Relaxed structures: Fm-3m NdSe(100) on Pm-3m HfRu(110)

5 cells of NdSe(100) on 6 of HfRu(110), with [031] along [1-10]; the film is strained by +2.6% and −3.3% in the plane and +0.3% along its normal. The learned potential PET-MAD placed the film on the substrate, for up to three pairs of terminations. DFT then relaxed up to 6 Å on each side of the interface, with the rest of the substrate held and the rest of the film rigid, and the same atoms of each slab alone.

The interface (36 Hf, 20 Nd, 36 Ru and 20 Se atoms), relaxed in r2SCAN+rVV10:
112
Lattice="0 9.1059 0 -9.6583 0 0 0 0 38.4" pbc="T T F"
Hf -9.653 2.275 7.421
Hf -6.434 2.275 7.421
Hf -3.214 2.275 7.421
Hf -9.653 6.828 7.421
Hf -6.434 6.828 7.421
Hf -3.214 6.828 7.421
Ru -8.043 4.545 7.645
Ru -4.824 4.545 7.645
Ru -1.604 4.545 7.645
Ru -8.043 9.098 7.645
Ru -4.824 9.098 7.645
Ru -1.604 9.098 7.645
Hf -9.655 4.551 9.713
Hf -6.435 4.551 9.713
Hf -3.216 4.551 9.713
Hf -9.655 9.104 9.713
Hf -6.435 9.104 9.713
Hf -3.216 9.104 9.713
Ru -8.048 2.274 9.762
Ru -4.829 2.274 9.762
Ru -1.609 2.274 9.762
Ru -8.048 6.827 9.762
Ru -4.829 6.827 9.762
Ru -1.609 6.827 9.762
Ru -8.049 0 12.047
Ru -4.829 0 12.047
Ru -1.61 0 12.047
Hf -6.439 2.276 12.047
Hf -3.219 2.276 12.047
Hf 0 2.276 12.047
Ru -8.049 4.553 12.047
Ru -4.829 4.553 12.047
Ru -1.61 4.553 12.047
Hf -6.439 6.829 12.047
Hf -3.219 6.829 12.047
Hf 0 6.829 12.047
Hf -6.437 0.004 14.317
Hf -3.22 0.001 14.312
Ru -8.046 2.28 14.327
Ru -4.832 2.272 14.312
Ru -1.609 2.277 14.317
Hf -6.438 4.541 14.31
Hf -3.22 4.554 14.315
Hf -0.001 4.566 14.31
Ru -8.052 6.828 14.327
Ru -4.83 6.83 14.317
Ru -1.607 6.836 14.312
Hf -0.002 9.103 14.317
Ru -8.049 0.001 16.609
Ru -4.833 0.013 16.605
Hf -9.654 2.304 16.584
Hf -6.439 2.275 16.648
Hf -3.238 2.256 16.615
Ru -4.827 4.532 16.584
Ru -8.049 4.554 16.62
Ru -1.613 4.576 16.584
Hf -6.443 6.804 16.584
Hf 0 6.834 16.648
Hf -3.201 6.852 16.615
Ru -1.606 9.096 16.605
Ru -1.653 2.318 18.699
Ru -4.786 6.792 18.699
Hf -0.034 0.127 18.818
Hf -6.405 8.982 18.819
Ru -4.844 2.204 18.863
Ru -8.062 2.329 18.883
Hf -0.045 4.55 18.894
Hf -6.394 4.559 18.894
Hf -3.22 4.555 18.855
Ru -8.035 6.78 18.882
Ru -1.595 6.906 18.864
Hf -3.219 0.002 19.074
Se -5.061 3.709 21.315
Se -1.377 5.406 21.314
Se -8.934 1.726 21.462
Nd -2.124 2.6 21.464
Nd -4.312 6.514 21.464
Se -7.16 7.389 21.462
Nd -6.059 1.058 21.698
Nd -8.049 4.558 21.73
Nd -0.379 8.056 21.698
Se -3.219 0.004 21.853
Nd -9.009 1.829 24.537
Nd -5.179 3.66 24.504
Nd -1.256 5.457 24.501
Nd -7.085 7.288 24.537
Se -6.121 0.912 24.646
Se -2.26 2.742 24.564
Se -4.176 6.375 24.564
Se -0.314 8.205 24.646
Nd -3.218 0.005 24.706
Se -8.046 4.559 24.666
Se -3.218 0.007 27.55
Nd -6.113 0.916 27.595
Se -9.013 1.828 27.55
Nd -2.25 2.737 27.595
Se -5.15 3.649 27.55
Nd -8.045 4.558 27.595
Se -1.286 5.471 27.55
Nd -4.182 6.379 27.595
Se -7.081 7.292 27.55
Nd -0.318 8.2 27.595
Nd -3.216 0.008 30.465
Nd -9.011 1.829 30.465
Nd -5.148 3.651 30.465
Nd -1.285 5.472 30.465
Nd -7.08 7.293 30.465
Se -6.114 0.919 30.802
Se -2.251 2.741 30.802
Se -8.045 4.562 30.802
Se -4.182 6.383 30.802
Se -0.319 8.204 30.802

The strained slab of Fm-3m NdSe(100) alone (20 Nd and 20 Se atoms), relaxed in r2SCAN+rVV10:
40
Lattice="0 9.1059 0 -9.6583 0 0 0 0 23.04" pbc="T T F"
Se -3.217 0.011 6.88
Se -9.012 1.832 6.88
Se -5.149 3.654 6.881
Se -1.285 5.475 6.88
Se -7.08 7.296 6.88
Nd -6.114 0.922 7.262
Nd -2.251 2.743 7.262
Nd -8.047 4.564 7.263
Nd -4.182 6.385 7.262
Nd -0.319 8.207 7.262
Nd -3.217 0.01 9.946
Nd -9.012 1.832 9.945
Nd -5.149 3.653 9.946
Nd -1.285 5.474 9.945
Nd -7.081 7.295 9.946
Se -6.115 0.921 10.123
Se -2.251 2.742 10.123
Se -8.046 4.563 10.123
Se -4.183 6.384 10.123
Se -0.32 8.206 10.123
Se -3.219 0.01 13.014
Se -9.014 1.831 13.014
Se -5.15 3.652 13.014
Se -1.287 5.474 13.014
Se -7.082 7.295 13.014
Nd -6.114 0.919 13.059
Nd -2.251 2.74 13.059
Nd -8.046 4.561 13.059
Nd -4.182 6.382 13.059
Nd -0.319 8.204 13.059
Nd -3.217 0.011 15.93
Nd -9.012 1.833 15.93
Nd -5.149 3.654 15.93
Nd -1.285 5.475 15.93
Nd -7.08 7.296 15.93
Se -6.114 0.923 16.266
Se -2.251 2.744 16.266
Se -8.046 4.565 16.266
Se -4.183 6.386 16.266
Se -0.319 8.207 16.266
